Relaxed structures: amorphous In56Ge29W15 oxide

A learned potential made each cell by melting and quenching, and DFT then relaxed it at 0 K.

A cell of the glass, with its volume free (Ge10In20O65W5), relaxed in r2SCAN+rVV10:
100
Lattice="10.9693 0 0 0 10.9693 0 0 0 10.9693" pbc="T T T"
O 10.658 6.654 0.177
O 9.693 0.717 0.346
In 4.879 1.918 0.33
O 0.268 9.394 0.406
O 2.072 6.059 0.726
O 3.687 3.788 0.832
Ge 9.676 10.039 0.958
Ge 4.453 8.933 1.122
O 2.907 9.861 1.056
O 1.374 1.013 1.204
O 5.5 5.782 1.208
O 6.667 2.683 1.308
O 9.051 3.126 1.294
In 0.076 2.557 1.367
W 3.766 5.443 1.504
In 1.512 8.147 1.568
O 5.892 9.641 1.724
O 3.633 7.54 1.824
O 3.972 1.037 1.954
O 0.825 4.127 2.469
O 9.233 9.838 2.623
W 2.477 0.31 2.689
O 0.322 7.1 2.908
O 1.285 9.83 3.015
In 7.807 2.815 3.062
O 9.302 5.182 3.2
O 7.4 7.491 3.182
In 7.255 9.8 3.216
O 3.555 5.243 3.26
Ge 0.087 5.382 3.374
O 6.784 1.014 3.492
O 1.861 1.67 3.667
O 7.019 4.462 3.989
O 3.602 10.612 4.101
O 9.464 2.238 4.234
W 8.034 6.215 4.219
O 2.546 7.982 4.401
In 0.349 8.351 4.58
O 4.935 2.407 4.848
O 0.805 5.571 5.012
O 9.356 7.119 5.05
Ge 6.233 1.206 5.175
In 2.875 6.099 5.171
O 5.191 8.755 5.212
Ge 3.489 9.243 5.193
O 7.463 10.416 5.249
In 2.876 2.452 5.309
O 0.741 2.928 5.593
O 6.765 6.183 5.591
O 0.114 9.99 5.798
W 9.987 2.782 5.882
In 5.88 4.129 5.861
O 9.263 4.465 5.93
O 3.623 4.333 6.011
O 7.199 2.379 6.22
O 5.529 0.256 6.544
Ge 6.22 9.515 6.462
In 9.148 10.15 6.593
O 0.692 7.654 6.682
O 2.737 9.529 6.744
O 7.722 8.575 6.801
O 2.557 1.208 6.922
O 9.668 1.333 6.977
O 3.544 6.799 7.02
In 10.781 5.781 7.056
Ge 0.992 9.269 7.399
In 7.342 6.698 7.528
O 10.647 3.704 7.813
O 4.887 2.647 7.943
O 5.95 5.144 7.883
O 5.472 9.081 8.011
In 3.682 5.006 8.082
In 6.653 1.585 8.226
O 9.26 6.448 8.246
Ge 3.427 1.758 8.288
O 10.476 9.831 8.306
O 7.879 10.817 8.316
In 3.706 8.139 8.614
O 2.525 3.312 8.71
O 1.307 5.703 8.776
Ge 0.791 3.106 8.974
O 1.905 9.147 9.035
In 9.62 0.649 9.19
O 0.608 1.398 9.337
O 8.449 2.51 9.447
O 7.039 7.433 9.551
O 3.414 0.96 9.847
O 3.957 6.192 9.774
In 6.624 9.652 9.791
O 6.161 0.732 10.119
In 5.939 5.756 10.091
In 9.038 7.263 10.133
O 6.053 3.565 10.163
O 4.778 8.775 10.403
In 1.7 10.764 10.404
Ge 0.886 5.622 10.456
O 0.472 3.848 10.589
O 8.075 5.174 10.735
O 8.521 9.198 10.845
W 7.773 3.408 10.885

A cell of the glass, with its volume free (Ge10In20O65W5), relaxed in r2SCAN+rVV10:
100
Lattice="10.9109 0 0 0 10.9109 0 0 0 10.9109" pbc="T T T"
Ge 5.143 7.979 0.061
Ge 6.879 10.599 0.093
O 8.396 0.471 0.535
O 2.52 0.66 0.478
In 9.088 2.462 0.499
O 8.205 6.408 0.506
O 10.235 4.23 0.615
O 0.117 1.283 0.72
O 3.57 7.049 0.67
In 2.375 9.329 0.655
In 4.49 1.035 0.895
O 5.578 2.849 1.079
O 1.936 5.127 1.087
In 10.059 10.287 1.208
O 5.568 5.38 1.268
O 6.02 7.823 1.664
O 6.13 10.819 1.713
W 7.077 6.313 1.835
Ge 0.519 4.392 1.885
O 0.907 9.943 2.145
In 3.424 5.812 2.421
In 1.675 0.99 2.513
O 3.58 9.605 2.511
O 8.812 2.259 2.651
Ge 5.852 3.51 2.688
O 3.675 1.504 2.815
O 0.972 2.956 2.831
O 7.339 4.578 2.794
O 8.747 9.827 2.846
In 7.484 0.721 3.133
O 2.159 7.434 3.051
O 10.54 5.263 3.177
O 7.986 7.051 3.239
O 4.572 4.415 3.447
O 6.149 2.221 3.876
Ge 8.711 8.48 3.946
In 9.107 3.864 4.035
W 3.421 8.639 3.973
O 4.465 7.12 4.103
O 2.192 5.025 4.296
In 0.867 6.611 4.484
O 10.149 7.852 4.689
In 4.235 1.478 4.794
O 1.951 0.996 4.912
O 4.63 9.803 4.96
In 1.491 3.12 5.058
O 2.008 8.955 5.069
O 7.577 0.276 5.194
In 4.059 5.25 5.374
O 7.781 8.64 5.422
O 10.329 2.898 5.457
O 8.301 5.241 5.482
O 3.598 3.182 5.867
O 10.083 10.398 5.944
In 1.318 10.465 6.446
O 0.178 6.221 6.48
In 9.172 6.99 6.516
W 8.415 10.289 6.528
O 2.829 6.515 6.583
O 4.812 0.855 6.733
O 5.572 5.104 6.697
Ge 4.916 9.951 6.739
Ge 7.234 4.717 6.822
O 7.68 3.05 7.145
O 1.549 3.806 7.17
O 5.121 8.09 7.191
In 9.849 2.385 7.444
O 3.203 9.616 7.371
O 6.529 10.095 7.538
Ge 3.388 7.792 7.595
O 8.71 8.721 7.69
O 8.501 0.713 7.818
Ge 0.622 5.134 7.782
O 0.616 8.806 7.786
O 0.702 0.966 7.892
O 7.791 6.034 7.962
In 6.431 1.5 8.067
In 3.415 3.412 8.052
O 9.969 4.394 8.119
In 6.849 7.96 8.482
O 5.289 3.059 8.711
O 9.971 6.943 9.117
O 2.986 7.534 9.236
O 1.149 5.503 9.4
W 10.889 8.454 9.434
O 10.251 2.078 9.549
O 2.294 2.329 9.52
W 0.989 1.167 9.842
O 3.687 4.808 9.753
O 5.74 6.764 9.82
In 9.155 5.185 9.87
O 1.128 10.22 9.876
O 5.952 0.806 10.039
O 7.746 3.755 10.323
In 5.692 4.334 10.29
Ge 2.585 6.086 10.289
O 9.613 9.397 10.272
O 6.854 8.969 10.392
O 1.019 7.815 10.811
O 4.299 9.496 10.786

A cell of the glass, with its volume free (Ge10In18O65W6), relaxed in r2SCAN+rVV10:
99
Lattice="10.9843 0 0 0 10.9843 0 0 0 10.9843" pbc="T T T"
In 2.088 5.633 0.155
O 5.423 5.127 0.304
Ge 7.142 5.943 0.377
O 2.504 9.348 0.426
O 3.185 3.682 0.451
O 10.929 8.366 0.581
Ge 7.458 10.461 0.6
O 8.153 1.097 0.689
O 7.949 4.324 0.665
O 1.525 1.687 1.477
Ge 0.344 2.973 1.478
In 7.09 2.678 1.591
O 0.576 4.719 1.632
O 3.148 6.531 1.679
O 4.65 9.484 1.758
O 10.629 10.483 1.827
O 6.656 6.552 2.023
O 7.272 9.715 2.152
Ge 10.414 8.708 2.344
In 4.773 5.523 2.371
O 9.525 7.097 2.428
Ge 1.025 0.345 2.492
In 2.859 8.445 2.51
O 5.923 1.029 2.593
O 10.191 2.379 2.679
O 5.454 3.56 2.767
O 2.441 10.432 2.931
O 0.897 8.006 3.082
Ge 5.732 10.192 3.061
In 0.142 6.028 3.412
In 7.792 7.692 3.472
O 7.815 3.106 3.631
Ge 4.873 2.056 3.685
O 3.17 2.143 3.777
O 9.369 9.227 3.763
Ge 9.477 2.991 4.14
O 0.61 0.71 4.187
O 6.235 8.853 4.229
O 1.997 5.596 4.316
O 3.61 7.769 4.397
O 4.758 10.886 4.439
O 10.035 4.593 4.499
O 4.776 5.475 4.537
In 6.543 4.36 4.804
In 2.612 0.461 4.872
O 7.809 6.095 4.924
In 9.989 10.692 5.052
O 5.52 2.549 5.304
O 10.333 6.983 5.444
O 9.67 1.906 5.522
W 3.212 6.23 5.459
In 4.856 9.093 5.813
O 8.004 10.847 5.856
O 2.863 9.703 5.969
W 9.275 5.821 6.218
O 7.808 4.123 6.535
O 1.898 7.201 6.534
O 0.128 9.86 6.526
O 3.149 4.835 6.682
O 2.762 1.299 6.777
O 4.674 7.227 6.789
Ge 1.55 8.902 6.794
In 4.669 1.848 7.092
O 10.47 4.672 7.064
O 5.569 10.805 7.154
In 10.003 2.629 7.442
W 7.416 0.032 7.5
O 8.57 6.663 7.618
O 6.638 1.934 7.902
Ge 7.227 3.611 8.133
O 7.543 9.385 8.14
In 1.925 4.218 8.222
O 8.953 0.81 8.341
O 0.82 2.392 8.344
O 1.946 9.445 8.446
In 1.908 0.628 8.563
O 3.761 2.835 8.79
O 5.897 4.52 8.759
In 4.936 6.683 8.761
O 10.505 8.298 8.898
O 8.745 3.479 8.968
In 8.473 7.944 9.372
O 3.509 5.339 9.456
O 4.393 8.612 9.602
O 0.713 4.922 9.758
O 3.549 0.324 9.886
O 1.89 7.353 9.929
O 6.588 7.073 10.001
W 0.817 8.759 10.031
O 0.574 10.765 10.021
W 4.539 3.692 10.272
In 9.805 0.721 10.42
In 9.761 4.628 10.431
O 8.7 9.737 10.608
O 5.95 10.55 10.734
O 8.857 6.454 10.783
W 4.163 9.892 10.771
O 5.715 2.497 10.852
O 10.432 2.68 10.981

A cell of the glass, with its volume free (Ge10In20O65W5), relaxed in r2SCAN+rVV10:
100
Lattice="10.8011 0 0 0 10.8011 0 0 0 10.8011" pbc="T T T"
Ge 7.81 6.266 0.037
O 9.234 7.278 0.041
O 5.464 0.381 0.224
O 7.507 1.839 0.318
O 4.12 4.789 0.325
Ge 9.032 2.644 0.448
O 2.007 10.045 0.391
In 3.445 0.622 0.774
O 0.586 6.452 1.159
In 2.452 5.504 1.438
O 7.384 9.689 1.39
O 5.293 6.793 1.644
O 10.345 9.808 1.565
O 2.972 7.61 1.719
In 5.85 4.614 1.85
O 7.903 5.769 1.824
O 3.39 2.268 2.003
In 10.006 4.999 2.01
In 6.566 0.83 2.053
O 9.299 2.994 2.189
In 1.344 8.844 2.156
O 4.566 9.816 2.194
Ge 8.797 9.58 2.42
O 6.293 2.769 2.724
O 1.25 4.267 2.693
W 4.701 8.132 2.757
O 0.788 1.458 2.981
Ge 2.048 2.754 2.956
O 3.847 5.035 3.143
O 8.361 0.328 3.211
O 9.097 8.189 3.383
O 6.247 8.181 3.658
O 2.296 10.116 3.651
In 9.608 1.832 3.864
O 9.804 5.674 3.927
In 7.708 6.658 3.91
O 6.257 5.162 3.968
O 3.704 7.552 4.21
O 0.879 8.037 4.19
Ge 1.525 0.626 4.538
O 5.54 0.853 4.466
O 2.417 2.235 4.694
In 6.593 3.223 4.755
W 4.27 5.477 4.915
Ge 10.375 7.073 4.861
O 10.694 0.748 5.297
O 8.686 3.036 5.251
In 2.491 8.784 5.428
O 4.641 3.782 5.602
O 8.764 7.134 5.735
O 2.728 5.488 5.792
O 5.32 6.592 5.86
O 7.508 10.396 6.013
O 4.88 9.553 6.117
W 5.73 0.383 6.155
O 1.955 10.705 6.187
O 0.359 6.545 6.404
O 6.822 2.038 6.504
In 3.022 2.727 6.726
O 7.143 4.793 6.823
O 10.021 9.531 7.041
Ge 0.395 0.544 7.148
O 4.424 1.259 7.111
Ge 8.507 2.592 7.08
In 9.372 5.856 7.31
O 2.896 8.027 7.302
In 5.218 7.98 7.444
O 9.347 1.056 7.548
O 1.104 2.201 7.45
O 9.757 3.815 7.551
W 8.352 9.854 7.6
O 7.368 8.348 7.742
In 2 6.155 7.768
O 2.699 4.189 8.228
O 6.553 0.045 8.277
W 6.579 4.742 8.517
O 5.26 6.079 8.467
O 7.56 3.009 8.67
O 1.069 10.682 8.672
O 5.109 3.588 8.92
O 0.177 5.764 8.944
O 8.06 5.861 8.953
In 0.306 3.434 9.17
In 2.435 9.042 9.226
In 5.937 1.71 9.42
O 4.605 8.858 9.363
O 8.658 10.002 9.474
O 0.452 8.462 9.723
O 2.585 6.85 9.761
O 3.633 1.905 9.906
Ge 3.372 3.654 9.865
In 6.622 9.556 10.201
Ge 0.057 6.893 10.308
In 10.602 10.438 10.334
O 10.318 1.742 10.415
In 4.584 6.88 10.381
O 6.613 7.523 10.45
O 1.757 3.885 10.645
O 6.678 4.843 10.599
O 9.56 4.267 10.75

A cell of the glass, with its volume free (Ge10In20O65W5), relaxed in r2SCAN+rVV10:
100
Lattice="10.9584 0 0 0 10.9584 0 0 0 10.9584" pbc="T T T"
O 7.166 0.255 0.06
O 8.133 8.533 0.207
O 0.255 8.86 0.198
O 8.543 5.102 0.364
O 10.179 0.07 0.552
Ge 4.453 6.514 0.673
O 2.477 10.486 0.745
O 3.113 2.725 0.855
In 10.223 2.301 1.022
In 6.705 4.069 0.953
O 4.812 4.914 1.298
O 3.255 7.682 1.321
In 1.162 7.415 1.368
O 5.769 7.731 1.494
O 5.574 2.176 1.551
O 8.063 2.493 1.635
In 4.144 9.532 1.615
W 6.948 0.832 1.725
O 1.689 5.45 1.731
In 9.456 9.331 1.707
O 10.025 7.174 1.778
Ge 9.092 5.729 1.939
O 5.699 10.64 2.336
W 3.89 2.655 2.495
O 8.37 0.142 2.626
O 7.461 5.656 2.596
O 10.735 1.709 2.935
O 10.075 4.594 2.881
O 3.288 1.207 3.28
O 2.381 3.598 3.325
O 2.765 9.651 3.29
O 10.744 9.546 3.414
Ge 1.982 5.462 3.495
In 6.573 7.3 3.48
O 1.496 7.361 3.498
O 8.28 8.581 3.499
O 5.052 3.485 3.633
O 3.599 5.741 4.169
In 9.028 1.558 4.288
In 1.33 1.902 4.374
W 1.471 9.177 4.375
O 7.022 1.237 4.739
Ge 10.072 4.419 4.683
O 5.333 8.365 4.728
O 8.312 3.876 4.81
Ge 9.348 9.15 4.785
O 0.819 5.115 4.86
O 10.538 2.793 5.297
O 1.201 10.862 5.295
O 10.788 8.179 5.386
In 4.229 3.876 5.467
O 6.729 6.373 5.547
O 9.423 10.781 5.507
In 3.829 7.222 5.613
O 2.316 8.565 5.85
O 2.37 2.927 5.992
Ge 7.577 4.923 6.045
O 9.463 5.72 5.959
Ge 6.137 1.042 6.208
O 4.545 1.738 6.2
O 8.573 8.326 6.269
O 6.085 3.942 6.384
In 6.552 8.333 6.567
O 3.401 5.461 6.783
O 6.018 10.363 6.875
In 1.431 4.514 6.962
W 10.267 7.218 7.007
In 10.808 10.846 7.187
O 0.886 6.511 7.308
O 4.662 7.865 7.581
O 6.903 1.859 7.684
O 0.791 1.581 7.809
In 3.021 1.83 7.767
O 7.745 4.717 7.889
O 10.64 8.837 7.854
O 10.653 4.047 8.046
Ge 6.359 3.531 8.232
In 4.346 5.992 8.584
O 9.359 6.804 8.597
In 4.789 9.828 8.565
O 9.169 10.831 8.576
O 4.746 3.957 8.7
O 2.103 3.484 8.881
O 6.935 8.653 8.868
O 3.95 0.599 9.004
O 1.327 10.272 9.064
Ge 0.378 2.737 9.174
In 9.015 8.916 9.281
In 7.986 1.294 9.396
In 9.25 4.716 9.432
O 9.588 2.48 9.818
O 7.025 3.203 9.915
O 5.717 6.605 10.231
O 3.172 6.066 10.296
O 0.964 1.555 10.552
Ge 6.448 8.232 10.628
O 5.047 9.336 10.593
O 0.206 3.999 10.744
W 1.003 10.641 10.737
In 2.258 4.309 10.907

A cell of the glass, with its volume free (Ge11In20O67W5), relaxed in r2SCAN+rVV10:
103
Lattice="11.1486 0 0 0 11.1486 0 0 0 11.1486" pbc="T T T"
O 7.382 7.822 0.088
Ge 8.913 10.968 0.135
O 5.917 5.308 0.327
O 3.466 8.999 0.421
In 6.147 0.873 0.466
Ge 3.477 2.469 0.527
O 9.652 6.492 0.615
O 9.561 9.4 0.684
O 1.49 10.892 0.985
In 0.369 1.627 1.068
O 10.458 3.59 1.1
O 5.654 10.09 1.114
O 5.066 2.469 1.316
W 11.015 5.282 1.267
O 8.139 0.831 1.351
O 1.204 8.35 1.525
O 2.195 2.435 1.651
O 4.658 7.283 1.756
O 1.549 5.101 1.924
In 8.49 7.876 1.863
Ge 2.974 8.199 2.039
O 10.588 0.555 2.618
O 7.406 6.194 2.781
In 0.263 9.817 2.844
O 5.994 0.666 2.943
Ge 5.666 6.392 2.929
O 10.276 5.728 2.994
O 3.756 9.538 2.959
O 4.836 4.873 3.132
O 7.014 9.018 3.057
W 5.57 10.068 3.061
O 7.51 3.019 3.24
In 8.765 1.336 3.297
In 5.469 2.793 3.329
O 9.845 8.522 3.344
O 2.58 7.084 3.422
In 2.757 4.913 3.559
In 8.619 4.618 3.723
O 3.422 2.904 3.924
O 10.044 2.908 4.134
O 5.395 7.346 4.409
O 1.458 9.7 4.496
In 9.922 7.217 4.893
O 5.277 10.312 4.898
O 7.996 0.301 4.954
O 1.21 4.507 5.01
Ge 0.228 3.022 5.219
O 1.461 1.735 5.288
O 5.322 1.925 5.332
In 2.312 7.995 5.266
Ge 3.293 2.108 5.478
O 9.002 5.508 5.538
O 10.543 10.877 5.665
O 3.36 6.129 5.777
O 6.081 5.022 5.878
Ge 5.14 6.449 5.895
O 8.927 8.67 6.095
O 0.396 7.225 6.232
W 8.9 10.457 6.184
Ge 5.409 0.285 6.284
O 3.506 0.507 6.279
In 1.469 10.867 6.269
O 3.466 3.334 6.741
O 10.805 3.292 6.864
In 2.083 4.908 6.891
O 6.695 10.127 6.92
In 5.622 3.319 7.014
O 2.404 9.116 6.986
O 5.066 7.698 7.142
O 7.677 3.039 7.312
In 9.038 4.501 7.382
O 5.767 1.236 7.768
O 9.004 11.141 7.83
O 0.811 0.973 7.869
Ge 0.159 7.151 8.018
Ge 6.321 8.741 7.956
O 1.834 6.588 8.308
O 7.635 7.741 8.331
O 10.056 5.977 8.37
O 1.417 3.994 8.605
O 5.213 4.707 8.613
In 7.764 1.459 8.666
In 3.272 8.359 8.671
W 0.364 2.436 8.766
O 9.767 2.634 9.142
O 10.695 8.333 9.171
O 5.184 9.269 9.215
O 7.833 5.038 9.495
O 2.061 9.937 9.634
In 8.78 7.01 9.88
O 3.89 6.91 10.016
W 6.247 4.376 10.055
In 2.552 5.338 10.107
O 6.635 2.576 10.231
O 7.542 11.102 10.16
O 1.193 2.155 10.318
O 3.76 3.744 10.532
O 10.451 0.362 10.663
O 0.666 5.72 10.796
In 0.298 9.451 10.786
O 3.893 0.837 10.866
In 5.395 8.123 11.057
Ge 2.866 10.582 11.084
